Relaxed structures from a DFT study of these cases:
- Ge on In's site with added H near the interface of amorphous HfO2 on amorphous In2O3
- Ge on In's site near the interface of amorphous HfO2 on amorphous In2O3

They can include metastable forms and reference structures, such as a clean host or a free molecule. Learned potentials proposed many of the starting structures, and made any amorphous part.

A periodic cell (GeHHf40In51O158, charge +4), relaxed in r2SCAN:
251
Lattice="11 0 0 0 11 0 0 0 26.2338" pbc="T T T"
O 10.89 9.524 0.014
Hf 5.404 5.502 0.184
O 9.516 7.22 0.31
Hf 7.725 8.219 0.259
O 5.834 9.518 0.259
O 1.095 0.869 0.532
O 10.922 4.599 0.461
In 9.799 0.242 0.62
O 3.786 6.53 0.588
O 7.718 0.909 0.74
In 1.708 5.752 0.742
O 2.713 3.73 0.968
O 2.802 9.742 1.119
In 0.77 2.894 1.311
In 5.741 0.395 1.397
In 4.329 8.365 1.419
O 3.807 1.336 1.593
O 8.674 9.444 1.714
O 9.92 2.003 1.847
O 6.57 7.481 1.856
In 10.674 8.44 1.931
In 7.955 2.877 1.995
O 5.58 4.713 1.995
O 1.449 7.402 2.144
In 2.157 0.212 2.447
O 6.127 2.094 2.653
In 4.233 3.14 2.664
O 1.066 4.905 2.885
O 8.274 4.704 3.056
O 0.207 10.295 3.097
O 1.391 2.032 3.237
In 7.399 9.074 3.331
O 5.633 10.238 3.268
In 6.54 5.941 3.387
O 4.221 7.578 3.402
In 10.157 5.414 3.566
O 9.922 7.528 3.737
In 2.374 6.541 3.782
In 10.342 1.457 3.856
O 8.303 1.95 4.088
O 3.562 4.534 4.168
O 2.697 10.616 4.5
In 6.398 0.949 4.563
In 1.621 3.664 4.593
O 4.4 1.983 4.655
O 10.465 3.507 4.715
O 7.059 7.521 4.655
In 4.243 9.1 4.85
In 0.821 9.67 5.037
O 7.859 10.308 5.019
O 6.468 4.914 5.327
In 8.34 3.608 5.426
O 2.252 8.117 5.353
O 1.365 5.634 5.561
In 8.945 7.64 5.648
O 10.736 0.559 5.684
O 9.224 5.59 5.689
In 4.844 3.666 5.804
In 3.246 0.909 6.121
O 5.1 10.67 6.214
O 6.775 2.333 6.253
O 1.926 2.657 6.412
O 10.395 8.982 6.502
O 4.677 7.877 6.623
In 9.002 10.683 6.654
In 10.816 5.064 6.937
In 6.156 6.346 6.889
In 2.766 6.684 6.905
O 4.297 5.174 7.215
O 7.564 7.98 7.276
In 0.367 1.731 7.44
O 9.73 3.236 7.402
O 4.242 2.306 7.541
O 1.904 10.949 7.58
In 5.793 9.368 7.785
In 6.074 1.438 7.997
O 1.63 5.134 8.142
O 10.192 0.251 8.337
O 10.265 6.608 8.291
O 7.462 10.807 8.265
In 3.012 3.675 8.502
In 0.405 9.364 8.473
O 7.32 5.362 8.552
O 1.915 7.796 8.565
In 8.4 7.223 9.056
O 4.758 10.963 9.109
In 8.7 3.58 9.248
O 5.776 7.855 9.231
H 2.604 8.015 9.223
O 1.485 2.29 9.331
In 2.635 0.485 9.534
O 6.794 2.669 9.481
O 9.656 8.973 9.642
In 0.698 5.987 9.768
In 8.874 10.986 9.963
O 4.052 4.402 10.146
O 10.328 4.456 10.113
In 6.046 4.618 10.077
O 1.403 10.004 10.308
O 9.366 1.923 10.65
O 3.461 7.611 10.95
Ge 5.234 7.916 10.876
In 5.308 0.447 11.066
In 0.313 2.886 11.109
O 8.017 7.346 11.086
O 3.462 1.23 11.357
O 7.617 4.396 11.445
O 0.535 7.182 11.439
O 1.618 4.745 11.518
O 5.598 6.325 11.62
O 5.755 9.433 11.615
In 9.744 8.291 11.743
In 1.928 8.753 11.868
In 3.581 5.436 11.951
O 8.952 10.251 11.967
O 6.883 0.983 12.15
In 8.217 2.652 12.401
In 7.561 6.091 12.698
O 0.894 1.578 12.766
O 10.179 3.697 12.901
In 0.145 5.526 12.941
In 2.955 2.325 13.108
O 4.428 3.8 13.11
O 0.253 9.084 13.238
In 7.231 10.221 13.261
O 9.463 6.879 13.393
O 3.186 9.207 13.451
In 10.333 10.911 13.459
O 3.54 6.318 13.923
O 6.137 8.461 13.877
O 9.213 1.556 13.986
O 7.124 3.217 14.179
O 1.598 3.886 14.177
O 6.55 5.858 14.498
O 3.683 1.005 14.567
Hf 0.08 2.634 14.583
O 8.879 9.424 14.615
Hf 4.229 8.07 14.725
O 0.652 6.319 14.825
In 2.213 10.487 14.818
Hf 5.438 4.105 14.85
O 6.904 0.271 15.106
O 0.471 0.544 15.176
Hf 10.425 7.964 15.154
O 6.305 8.405 15.362
Hf 2.372 5.434 15.505
Hf 7.96 2.098 15.673
O 9.621 3.542 15.672
O 1.22 8.813 15.683
O 3.581 3.819 15.88
O 3.83 9.691 16.077
Hf 4.917 0.608 16.223
O 9.098 6.381 16.175
O 5.897 2.503 16.301
O 3.373 7.11 16.338
Hf 7.123 6.672 16.4
Hf 8.095 9.989 16.508
O 9.191 0.708 16.61
O 0.91 2.491 16.578
O 5.711 5.208 16.693
O 9.852 8.912 16.929
Hf 9.362 4.665 17.318
Hf 0.131 0.841 17.438
O 1.778 5.033 17.377
Hf 2.296 8.515 17.41
O 8.04 3.134 17.533
O 7.221 8.338 17.482
O 6.294 10.791 17.467
O 3.57 1.087 17.582
Hf 2.579 3.102 17.667
O 1.343 10.305 17.963
Hf 6.267 3.913 18.081
O 0.763 7.416 18.113
O 7.634 5.574 18.235
O 4.416 3.344 18.554
O 10.624 4.44 18.776
O 8.522 10.145 18.78
O 1.489 1.658 18.944
O 10.053 1.546 19.026
Hf 10.162 8.592 18.98
Hf 6.528 9.644 19.107
O 3.192 9.018 19.201
Hf 2.912 0.119 19.428
Hf 1.249 5.788 19.375
O 5.807 7.845 19.521
O 2.139 3.862 19.627
O 3.175 6.246 19.608
O 8.975 7.284 19.812
O 4.96 10.74 19.875
Hf 0.219 2.918 20.15
O 6.109 4.474 20.099
Hf 7.112 6.407 20.274
Hf 8.93 0.535 20.412
O 10.527 9.976 20.367
Hf 4.09 3.631 20.528
O 7.201 1.782 20.552
O 0.429 7.492 20.591
Hf 4.022 7.629 20.609
O 3.636 1.67 20.799
O 7.193 10.217 21.019
O 0.305 4.927 21.16
O 1.96 10.696 21.226
O 9.572 2.457 21.323
O 8.455 5.122 21.257
Hf 5.637 0.753 21.536
O 5.462 6.615 21.63
Hf 7.476 3.461 21.813
Hf 0.862 9.097 21.832
Hf 9.876 6.538 21.866
O 1.082 2.456 21.982
O 3.2 4.704 21.953
O 7.812 7.554 21.994
O 5.382 2.831 22.126
O 2.738 7.989 22.116
O 9.27 0.129 22.372
O 9.998 8.524 22.674
O 4.259 10.882 22.706
Hf 2.494 1.058 22.816
Hf 8.026 9.551 22.891
Hf 1.312 4.44 23.014
O 6.503 4.749 23.208
O 0.547 6.428 23.227
Hf 10.231 1.754 23.275
O 6.766 0.295 23.476
O 8.223 2.744 23.487
Hf 6.597 6.75 23.48
Hf 4.451 4.386 23.57
O 6.173 8.787 23.654
O 0.815 0.534 23.768
O 2.995 2.816 23.794
O 9.078 6.287 23.914
O 1.161 8.985 23.89
O 10.76 3.63 24.009
Hf 2.643 7.285 24.113
O 4.667 6.361 24.183
O 2.525 5.222 24.437
Hf 5.041 10.291 24.53
Hf 10.452 7.871 24.732
O 3.151 0.432 24.835
O 8.577 9.043 24.817
O 9.358 1.097 25.005
O 3.537 8.904 24.961
Hf 7.43 1.769 25.087
In 9.395 4.714 25.299
O 4.971 3.829 25.463
O 5.491 1.118 25.561
O 6.886 6.583 25.573
O 1.241 7.29 25.631
Hf 1.791 10.125 25.57
In 3.536 2.241 25.861
O 7.859 3.562 26.147

A periodic cell (GeHHf40In51O158, charge +2), relaxed in r2SCAN:
251
Lattice="11 0 0 0 11 0 0 0 26.2338" pbc="T T T"
O 10.9 9.479 0.046
Hf 5.386 5.475 0.158
O 5.861 9.478 0.242
O 10.964 4.544 0.327
O 9.521 7.211 0.311
Hf 7.729 8.222 0.25
O 1.105 0.789 0.539
In 9.823 0.22 0.576
O 7.726 0.862 0.672
In 1.707 5.712 0.704
O 3.803 6.508 0.67
O 2.708 3.665 0.953
O 2.851 9.61 1.24
In 0.745 2.888 1.349
In 5.749 0.335 1.373
In 4.466 8.315 1.541
O 3.786 1.255 1.569
O 8.644 9.418 1.73
O 9.908 1.95 1.841
O 6.585 7.452 1.904
In 7.936 2.817 1.951
O 5.587 4.646 1.957
In 10.598 8.383 1.98
O 1.309 7.242 2.213
In 2.144 0.156 2.478
O 6.107 2.021 2.62
In 4.217 3.085 2.62
O 0.939 4.712 2.818
O 8.31 4.677 2.882
O 0.18 10.22 3.112
O 5.63 10.117 3.206
O 1.336 1.941 3.254
In 6.609 5.824 3.342
In 7.435 8.957 3.404
O 4.201 7.516 3.498
In 10.123 5.364 3.602
In 2.365 6.456 3.797
O 9.699 7.485 3.756
In 10.289 1.38 3.868
O 8.254 1.906 4.047
O 3.478 4.487 4.086
O 2.634 10.58 4.527
In 6.335 0.854 4.554
O 4.33 1.95 4.609
In 1.575 3.589 4.571
O 6.961 7.374 4.737
O 10.421 3.405 4.807
In 4.158 9.07 4.901
O 7.838 10.274 4.991
In 0.755 9.63 5.075
O 6.408 4.766 5.267
O 2.18 8.069 5.331
In 8.261 3.427 5.512
O 1.189 5.6 5.453
O 9.094 5.434 5.611
O 10.664 0.488 5.709
In 4.746 3.613 5.793
In 8.931 7.486 5.803
In 3.231 0.877 6.139
O 5.066 10.628 6.134
O 6.707 2.159 6.253
O 1.871 2.62 6.406
In 5.971 6.432 6.547
O 10.322 8.918 6.513
In 8.928 10.591 6.689
In 10.721 4.834 6.827
O 4.536 7.949 6.782
O 4.087 5.228 6.994
In 2.53 6.72 6.973
O 7.451 8.005 7.272
In 0.364 1.616 7.48
O 4.205 2.331 7.532
O 9.661 3.071 7.455
O 1.896 10.948 7.58
In 5.681 9.386 7.891
In 5.99 1.368 8.094
O 1.438 5.056 8.089
O 9.821 6.31 8.121
O 7.443 10.763 8.286
O 10.14 0.159 8.384
In 2.906 3.685 8.46
O 1.542 7.696 8.522
In 0.467 9.433 8.508
O 6.567 5.765 8.605
H 6.045 6.517 8.97
O 4.727 10.908 9.034
O 6.871 2.882 9.117
In 8.242 7.293 9.111
O 1.481 2.222 9.332
In 8.824 3.383 9.407
In 0.409 6.179 9.532
In 2.789 0.491 9.589
O 6.127 8.173 9.603
O 9.67 8.842 9.702
In 8.786 10.802 10.009
O 3.972 4.409 10.065
O 10.431 4.402 10.116
In 5.972 4.395 10.229
O 1.42 10.095 10.322
O 9.346 1.734 10.732
O 3.557 7.545 10.976
In 0.335 2.858 11.125
O 8.434 6.769 11.105
Ge 5.324 7.772 11.102
O 3.44 1.329 11.423
O 7.67 3.985 11.361
O 0.66 7.02 11.431
O 5.713 6.112 11.543
In 1.941 8.707 11.74
O 1.815 4.383 11.775
In 9.788 8.179 11.819
In 3.614 5.523 11.893
O 8.871 10.11 12.044
O 6.634 0.559 12.115
In 7.923 2.155 12.356
O 5.611 8.919 12.363
In 4.625 0.112 12.539
O 0.793 1.708 12.819
In 8.278 5.432 12.78
In 2.818 2.693 12.998
O 10.073 3.998 12.979
In 0.443 5.554 13.042
O 4.511 3.931 13.055
O 0.271 9.119 13.153
O 3.108 9.552 13.233
O 9.676 6.901 13.519
In 7.201 9.935 13.505
In 10.324 10.927 13.453
O 3.571 6.547 13.82
O 9.271 1.637 13.955
O 7.032 2.965 14.059
O 1.565 4.025 14.329
O 3.607 1.254 14.367
O 7.036 5.534 14.446
O 5.287 10.316 14.375
Hf 0.035 2.753 14.612
Hf 4.351 8.377 14.612
O 8.93 9.412 14.719
Hf 5.553 4.123 14.766
In 2.205 10.677 14.787
O 0.817 6.44 14.933
O 6.246 8.017 14.897
O 7.233 0.404 15.249
O 0.443 0.636 15.193
Hf 10.506 7.994 15.226
Hf 2.574 5.617 15.518
O 1.26 8.955 15.64
Hf 8.028 2.211 15.713
O 9.591 3.699 15.682
O 3.672 3.915 15.822
Hf 5.058 0.598 16.043
O 3.701 9.847 16.132
O 9.2 6.546 16.242
Hf 7.141 6.81 16.198
O 5.97 2.608 16.288
O 3.528 7.305 16.257
O 0.916 2.608 16.575
O 5.75 5.351 16.569
Hf 8.254 10.145 16.612
O 9.307 0.899 16.701
O 9.999 9.081 17.017
Hf 9.361 4.821 17.349
O 7.248 8.479 17.34
Hf 2.379 8.62 17.337
Hf 0.226 0.918 17.438
O 3.607 1.187 17.412
O 1.971 5.172 17.39
O 6.282 10.865 17.45
Hf 2.667 3.171 17.569
O 8.062 3.262 17.594
Hf 6.273 4.065 18
O 1.393 10.357 18.026
O 0.842 7.494 18.123
O 7.629 5.706 18.223
O 4.461 3.428 18.531
O 10.7 4.547 18.736
O 8.535 10.233 18.804
O 1.581 1.745 18.903
Hf 10.292 8.678 19.031
O 10.147 1.596 19.052
O 3.347 9.062 19.102
Hf 6.542 9.692 19.052
Hf 3.009 0.196 19.29
Hf 1.336 5.876 19.352
O 5.872 7.89 19.498
O 2.187 3.935 19.594
O 3.26 6.283 19.698
O 9.057 7.356 19.812
O 5.017 10.836 19.831
Hf 0.288 3.002 20.096
O 6.148 4.545 20.08
Hf 7.167 6.466 20.237
Hf 8.947 0.604 20.388
O 10.541 10.09 20.429
Hf 4.119 3.72 20.494
O 7.231 1.838 20.555
O 0.498 7.638 20.635
Hf 4.071 7.741 20.612
O 3.685 1.741 20.771
O 7.176 10.242 21.006
O 0.352 5.026 21.137
O 2.119 10.693 21.073
O 9.616 2.529 21.3
O 8.502 5.189 21.252
Hf 5.672 0.805 21.501
O 5.505 6.691 21.625
Hf 7.505 3.525 21.784
Hf 9.931 6.634 21.836
O 1.15 2.552 21.921
Hf 0.897 9.306 21.921
O 3.222 4.726 21.977
O 7.856 7.601 21.992
O 5.41 2.884 22.113
O 2.79 8.079 22.142
O 9.164 0.205 22.351
Hf 2.527 1.074 22.681
O 10.024 8.595 22.718
O 4.296 10.922 22.684
Hf 8.031 9.575 22.872
Hf 1.322 4.475 22.987
O 0.736 0.341 23.204
Hf 10.244 1.764 23.181
O 6.528 4.772 23.207
O 0.566 6.456 23.261
O 6.771 0.298 23.49
O 8.22 2.751 23.455
Hf 6.62 6.766 23.463
Hf 4.473 4.355 23.566
O 6.175 8.798 23.638
O 3.014 2.773 23.783
O 10.771 3.617 23.942
O 9.091 6.308 23.907
O 1.2 8.972 23.958
Hf 2.661 7.276 24.087
O 4.682 6.336 24.19
O 2.523 5.215 24.451
Hf 5.021 10.272 24.496
Hf 10.468 7.869 24.745
O 3.002 0.352 24.778
O 8.575 9.051 24.826
O 9.418 1.109 24.955
Hf 7.444 1.72 25.032
O 3.593 8.851 24.992
In 9.384 4.671 25.234
O 5.448 1.079 25.538
O 4.95 3.793 25.459
O 6.871 6.587 25.583
O 1.306 7.336 25.674
Hf 1.868 9.952 25.719
In 3.492 2.162 25.829
O 7.857 3.517 26.099

A periodic cell (GeHHf40In51O158, charge +2), relaxed in r2SCAN:
251
Lattice="11 0 0 0 11 0 0 0 26.2338" pbc="T T T"
O 10.89 9.492 0.025
O 9.533 7.148 0.242
Hf 7.719 8.178 0.213
O 5.882 9.47 0.228
Hf 5.573 5.481 0.313
O 0.033 4.569 0.377
In 9.873 0.257 0.607
O 1.095 0.81 0.57
In 1.825 5.712 0.554
O 3.908 6.472 0.575
O 7.766 0.875 0.732
O 2.746 3.676 0.991
O 2.846 9.628 1.163
In 5.772 0.32 1.394
In 0.786 2.914 1.41
In 4.426 8.295 1.499
O 3.809 1.25 1.597
O 6.516 7.231 1.718
O 8.648 9.289 1.727
O 9.926 1.99 1.902
In 10.67 8.304 1.925
In 7.938 2.825 2.029
O 5.618 4.565 2.073
O 1.438 7.203 2.102
In 2.149 0.122 2.471
O 6.129 1.964 2.693
In 4.229 3.032 2.696
O 0.988 4.703 2.913
O 8.304 4.707 2.907
O 0.184 10.175 3.052
O 5.625 10.056 3.175
O 1.376 1.916 3.283
In 6.566 5.827 3.444
O 4.229 7.433 3.449
In 7.454 9.004 3.385
In 10.136 5.316 3.633
In 2.352 6.383 3.77
O 9.992 7.457 3.833
In 10.311 1.405 3.913
O 8.263 1.929 4.141
O 3.535 4.418 4.174
O 2.629 10.489 4.511
In 6.333 0.834 4.613
In 1.616 3.546 4.635
O 7.112 7.426 4.633
O 4.349 1.866 4.681
O 10.466 3.385 4.866
In 4.166 8.95 4.895
In 0.722 9.503 4.994
O 7.823 10.297 4.998
O 2.202 7.992 5.313
O 6.412 4.776 5.377
O 1.297 5.537 5.542
In 8.258 3.42 5.613
O 9.123 5.399 5.624
O 10.693 0.437 5.698
In 8.937 7.44 5.81
In 4.787 3.513 5.88
In 3.205 0.765 6.148
O 5.044 10.497 6.141
O 6.663 2.15 6.362
O 1.897 2.543 6.442
O 10.306 8.897 6.503
In 8.946 10.579 6.675
O 4.573 7.746 6.762
In 10.75 4.822 6.855
In 6.021 6.175 6.963
In 2.587 6.644 6.994
O 4.138 5.054 7.184
O 7.416 7.815 7.296
In 0.356 1.584 7.489
O 9.624 3.06 7.46
O 4.165 2.176 7.642
O 1.877 10.888 7.603
In 5.685 9.243 7.855
O 1.459 4.991 8.146
O 9.916 6.377 8.082
In 5.955 1.231 8.189
O 7.435 10.643 8.258
O 10.137 0.126 8.372
In 2.913 3.611 8.528
O 1.596 7.665 8.525
In 0.434 9.355 8.488
O 7.131 5.235 8.628
In 8.217 7.102 9.147
O 4.707 10.706 9.081
O 1.449 2.184 9.349
In 8.654 3.518 9.314
O 6.81 2.52 9.488
In 0.44 6.159 9.538
O 6.074 7.942 9.523
In 2.773 0.42 9.557
O 9.631 8.793 9.692
In 8.786 10.803 9.977
O 10.322 4.443 10.1
O 3.992 4.525 10.073
In 5.969 4.339 10.173
O 1.362 10.071 10.32
O 9.318 1.762 10.694
O 3.521 7.535 10.964
Ge 5.257 7.858 11.031
In 0.219 2.854 11.063
O 8.333 6.807 11.193
O 3.425 1.326 11.369
O 7.619 4.04 11.387
O 0.657 7.015 11.44
O 1.758 4.362 11.711
O 5.662 6.201 11.707
In 1.898 8.716 11.746
In 9.749 8.188 11.796
In 3.505 5.536 11.885
O 8.842 10.131 12.02
O 6.595 0.585 12.178
In 7.878 2.171 12.283
O 5.581 9.011 12.26
In 4.593 0.127 12.52
H 6.027 6.181 12.641
O 0.751 1.72 12.783
In 8.391 5.374 12.8
In 2.764 2.681 12.926
O 4.449 3.947 13.013
O 10.088 4.005 12.971
In 0.465 5.563 13.049
O 0.221 9.123 13.163
O 3.069 9.565 13.227
In 10.3 10.962 13.397
O 9.707 6.898 13.506
In 7.167 9.958 13.499
O 3.511 6.577 13.798
O 9.239 1.659 13.925
O 7.067 3.039 14.046
O 6.809 5.656 14.145
O 3.57 1.285 14.344
O 1.558 4.035 14.299
O 5.237 10.333 14.369
Hf 0.022 2.754 14.598
Hf 4.283 8.411 14.624
Hf 5.512 4.114 14.711
O 8.879 9.407 14.7
O 6.195 8.061 14.826
In 2.179 10.717 14.78
O 0.796 6.442 14.957
O 7.2 0.414 15.245
O 0.402 0.645 15.169
Hf 10.503 8.023 15.181
Hf 2.555 5.62 15.524
O 1.261 8.973 15.612
Hf 8.011 2.219 15.684
O 9.582 3.715 15.662
O 3.663 3.932 15.816
Hf 5.04 0.607 16.049
Hf 7.12 6.867 16.116
O 3.668 9.87 16.137
O 9.136 6.533 16.153
O 5.947 2.604 16.257
O 3.511 7.315 16.263
O 5.815 5.338 16.458
O 0.918 2.607 16.552
Hf 8.24 10.161 16.594
O 9.29 0.915 16.685
O 9.973 9.071 16.97
Hf 9.335 4.84 17.328
O 7.221 8.488 17.28
Hf 2.341 8.646 17.332
Hf 0.199 0.944 17.441
O 1.944 5.161 17.379
O 3.604 1.189 17.451
O 6.265 10.88 17.456
Hf 2.652 3.173 17.582
O 8.047 3.273 17.567
Hf 6.262 4.082 17.961
O 1.347 10.373 18.02
O 0.815 7.489 18.07
O 7.603 5.728 18.181
O 4.447 3.482 18.51
O 10.674 4.551 18.717
O 8.54 10.237 18.784
O 1.56 1.764 18.904
Hf 10.265 8.68 18.982
O 10.129 1.613 19.059
O 3.277 9.103 19.114
Hf 6.547 9.724 19.059
Hf 2.98 0.225 19.336
Hf 1.315 5.874 19.325
O 5.873 7.916 19.428
O 2.178 3.946 19.598
O 3.242 6.304 19.629
O 9.046 7.357 19.77
O 4.997 10.8 19.873
O 6.16 4.54 20.042
Hf 0.272 3.019 20.119
Hf 7.169 6.471 20.192
Hf 8.962 0.618 20.418
O 10.546 10.068 20.39
Hf 4.128 3.739 20.495
Hf 4.075 7.75 20.537
O 7.238 1.845 20.57
O 0.495 7.603 20.562
O 3.707 1.763 20.734
O 7.212 10.277 21.005
O 0.335 5.016 21.129
O 8.492 5.198 21.22
O 2.029 10.783 21.156
O 9.61 2.546 21.318
Hf 5.663 0.832 21.518
O 5.511 6.698 21.52
Hf 7.501 3.541 21.792
Hf 9.921 6.615 21.829
Hf 0.91 9.213 21.817
O 1.141 2.559 21.944
O 3.225 4.746 21.975
O 7.854 7.617 21.969
O 5.407 2.907 22.11
O 2.798 8.119 22.05
O 9.261 0.208 22.375
O 10.039 8.595 22.659
O 4.287 10.981 22.713
Hf 2.506 1.119 22.788
Hf 8.051 9.602 22.868
Hf 1.336 4.506 22.992
O 6.511 4.818 23.17
O 0.666 6.524 23.166
Hf 10.244 1.839 23.254
Hf 6.539 6.825 23.384
O 6.794 0.342 23.5
O 8.207 2.788 23.477
O 0.803 0.589 23.637
Hf 4.481 4.415 23.593
O 6.175 8.857 23.594
O 3.041 2.835 23.813
O 9.223 6.317 23.867
O 1.199 9.062 23.865
O 10.763 3.714 23.96
O 4.609 6.444 23.987
Hf 2.667 7.333 24.013
O 2.514 5.258 24.488
Hf 5.049 10.326 24.514
Hf 10.49 7.91 24.693
O 8.585 9.041 24.799
O 3.119 0.423 24.858
O 3.578 8.916 24.918
O 9.407 1.172 25.01
Hf 7.465 1.79 25.084
In 9.421 4.793 25.338
O 6.903 6.577 25.447
O 5.004 3.892 25.489
O 5.51 1.131 25.587
O 1.317 7.396 25.605
Hf 1.85 10.04 25.637
In 3.57 2.234 25.871
O 7.867 3.596 26.162

A periodic cell (GeHHf40In51O158, charge +2), relaxed in r2SCAN:
251
Lattice="11 0 0 0 11 0 0 0 26.2338" pbc="T T T"
O 10.89 9.493 0.03
O 9.533 7.146 0.243
Hf 7.724 8.176 0.215
O 5.877 9.468 0.241
Hf 5.577 5.467 0.306
O 0.03 4.567 0.39
In 9.872 0.259 0.602
O 1.097 0.812 0.574
In 1.825 5.707 0.553
O 3.911 6.456 0.576
O 7.766 0.875 0.732
O 2.749 3.673 0.995
O 2.841 9.629 1.16
In 5.775 0.319 1.403
In 0.791 2.913 1.418
In 4.415 8.287 1.476
O 3.814 1.251 1.606
O 6.528 7.233 1.724
O 8.655 9.29 1.729
O 9.931 1.983 1.907
In 10.682 8.311 1.926
In 7.945 2.82 2.03
O 5.63 4.557 2.068
O 1.442 7.201 2.104
In 2.155 0.125 2.469
O 6.141 1.962 2.699
In 4.24 3.03 2.708
O 1.008 4.702 2.921
O 8.327 4.699 2.907
O 0.206 10.165 3.073
O 5.643 10.073 3.198
O 1.382 1.916 3.293
In 6.593 5.819 3.424
O 4.228 7.45 3.434
In 7.453 9 3.381
In 10.153 5.302 3.641
In 2.366 6.387 3.772
O 9.988 7.441 3.813
In 10.319 1.401 3.918
O 8.275 1.925 4.151
O 3.547 4.429 4.182
O 2.663 10.501 4.511
In 6.36 0.835 4.626
In 1.629 3.547 4.647
O 7.107 7.416 4.634
O 4.367 1.883 4.684
O 10.47 3.392 4.861
In 4.201 8.961 4.882
In 0.779 9.536 5.02
O 7.869 10.275 5.005
O 2.241 7.996 5.342
O 6.451 4.772 5.352
O 1.315 5.544 5.549
In 8.289 3.424 5.624
O 10.71 0.442 5.706
O 9.148 5.422 5.662
In 8.98 7.475 5.756
In 4.822 3.529 5.882
O 5.08 10.517 6.118
In 3.234 0.775 6.154
O 6.686 2.165 6.37
O 1.899 2.541 6.454
O 10.389 8.883 6.523
In 8.984 10.557 6.69
O 4.638 7.774 6.75
In 10.771 4.848 6.887
In 6.103 6.224 6.892
In 2.652 6.622 6.981
O 4.209 5.083 7.188
O 7.51 7.866 7.262
In 0.366 1.575 7.506
O 9.645 3.075 7.468
O 4.184 2.184 7.61
O 1.901 10.863 7.6
In 5.739 9.297 7.823
O 1.511 5 8.136
O 10.064 6.45 8.13
In 5.976 1.277 8.213
O 7.466 10.69 8.257
O 10.179 0.095 8.381
In 2.922 3.578 8.524
In 0.493 9.299 8.502
O 7.202 5.292 8.572
O 1.846 7.656 8.667
In 8.296 7.131 9.114
O 4.718 10.74 9.051
In 8.649 3.52 9.321
O 1.445 2.173 9.359
O 6.776 2.612 9.488
O 6.17 8.037 9.477
In 2.783 0.421 9.566
In 0.539 6.102 9.601
O 9.682 8.799 9.702
H 3.071 7.72 9.822
In 8.818 10.803 9.977
O 3.972 4.435 10.078
O 10.334 4.436 10.073
In 5.985 4.5 10.132
O 1.39 10.048 10.319
O 9.292 1.772 10.684
O 3.511 7.71 10.74
Ge 5.388 7.793 10.985
In 0.199 2.867 11.09
O 8.261 6.863 11.184
O 3.408 1.317 11.388
O 7.616 4.072 11.391
O 5.568 6.151 11.532
O 0.654 7.053 11.456
O 1.738 4.428 11.688
In 9.725 8.186 11.804
In 1.829 8.769 11.844
In 3.572 5.479 11.903
O 8.834 10.126 12.017
O 6.586 0.538 12.134
In 7.816 2.18 12.252
O 5.524 8.939 12.262
In 4.587 0.118 12.527
O 0.746 1.726 12.786
In 8.27 5.439 12.812
In 2.752 2.666 12.947
O 10.063 4.021 12.961
O 4.413 3.943 13.102
In 0.432 5.573 13.051
O 0.181 9.133 13.192
O 3.06 9.597 13.236
O 9.666 6.908 13.51
In 7.149 9.925 13.478
In 10.236 10.952 13.453
O 3.381 6.641 13.702
O 9.209 1.681 13.907
O 6.945 2.925 14.018
O 1.545 4.03 14.282
O 3.577 1.26 14.355
O 5.25 10.287 14.363
O 7.021 5.487 14.473
Hf 10.994 2.766 14.582
Hf 4.279 8.378 14.592
O 8.857 9.417 14.7
Hf 5.51 4.096 14.778
O 6.162 7.949 14.824
In 2.164 10.718 14.815
O 0.747 6.419 14.978
O 7.177 0.411 15.248
O 0.382 0.65 15.168
Hf 10.468 8.006 15.212
Hf 2.518 5.604 15.515
O 1.239 8.962 15.612
Hf 7.989 2.226 15.666
O 9.563 3.718 15.652
O 3.625 3.914 15.833
Hf 5.03 0.591 16.043
O 3.669 9.849 16.127
O 9.148 6.568 16.227
Hf 7.086 6.815 16.181
O 3.477 7.297 16.219
O 5.93 2.607 16.283
O 0.897 2.607 16.552
O 5.694 5.354 16.565
Hf 8.215 10.172 16.599
O 9.268 0.931 16.674
O 9.965 9.112 16.975
Hf 9.33 4.834 17.322
O 7.197 8.514 17.279
Hf 2.331 8.635 17.32
Hf 0.177 0.943 17.437
O 3.584 1.176 17.439
O 1.916 5.16 17.37
O 6.248 10.9 17.471
Hf 2.637 3.167 17.579
O 8.029 3.281 17.552
Hf 6.241 4.071 17.991
O 1.349 10.377 17.997
O 0.797 7.493 18.068
O 7.591 5.719 18.194
O 4.43 3.44 18.53
O 10.659 4.546 18.724
O 8.523 10.247 18.791
O 1.543 1.757 18.907
Hf 10.245 8.68 18.979
O 10.111 1.612 19.058
O 3.261 9.098 19.106
Hf 6.533 9.723 19.058
Hf 2.963 0.218 19.327
Hf 1.295 5.874 19.323
O 5.859 7.911 19.425
O 2.161 3.947 19.598
O 3.223 6.306 19.621
O 9.025 7.363 19.777
O 4.978 10.794 19.877
Hf 0.257 3.015 20.118
O 6.134 4.541 20.063
Hf 7.153 6.472 20.2
Hf 8.947 0.618 20.419
O 10.537 10.064 20.384
Hf 4.106 3.726 20.503
Hf 4.06 7.749 20.53
O 7.223 1.843 20.572
O 0.479 7.596 20.56
O 3.685 1.752 20.75
O 7.196 10.274 21.012
O 0.32 5.014 21.135
O 8.477 5.196 21.223
O 2.016 10.776 21.156
O 9.597 2.545 21.32
Hf 5.648 0.825 21.519
O 5.495 6.709 21.526
Hf 7.485 3.539 21.795
Hf 9.909 6.612 21.83
Hf 0.9 9.206 21.813
O 1.127 2.556 21.948
O 3.21 4.749 21.979
O 7.842 7.614 21.978
O 2.787 8.115 22.048
O 5.392 2.9 22.118
O 9.254 0.205 22.376
O 10.03 8.592 22.658
O 4.279 10.972 22.718
Hf 2.497 1.115 22.786
Hf 8.043 9.601 22.871
Hf 1.324 4.504 22.993
O 6.497 4.817 23.171
O 0.66 6.525 23.168
Hf 10.237 1.839 23.252
Hf 6.524 6.826 23.387
O 6.786 0.341 23.507
O 8.197 2.788 23.479
O 0.796 0.59 23.646
Hf 4.468 4.41 23.593
O 6.172 8.855 23.61
O 3.031 2.831 23.815
O 9.222 6.314 23.872
O 1.193 9.062 23.864
O 10.754 3.712 23.967
O 4.598 6.44 23.994
Hf 2.658 7.33 24.011
O 2.503 5.255 24.493
Hf 5.044 10.327 24.519
Hf 10.486 7.907 24.691
O 8.587 9.044 24.804
O 3.117 0.422 24.861
O 3.573 8.912 24.922
O 9.4 1.175 25.01
Hf 7.458 1.79 25.085
In 9.42 4.793 25.345
O 6.899 6.577 25.45
O 5.001 3.883 25.485
O 5.506 1.128 25.595
O 1.313 7.395 25.608
Hf 1.845 10.04 25.633
In 3.566 2.23 25.875
O 7.86 3.6 26.166
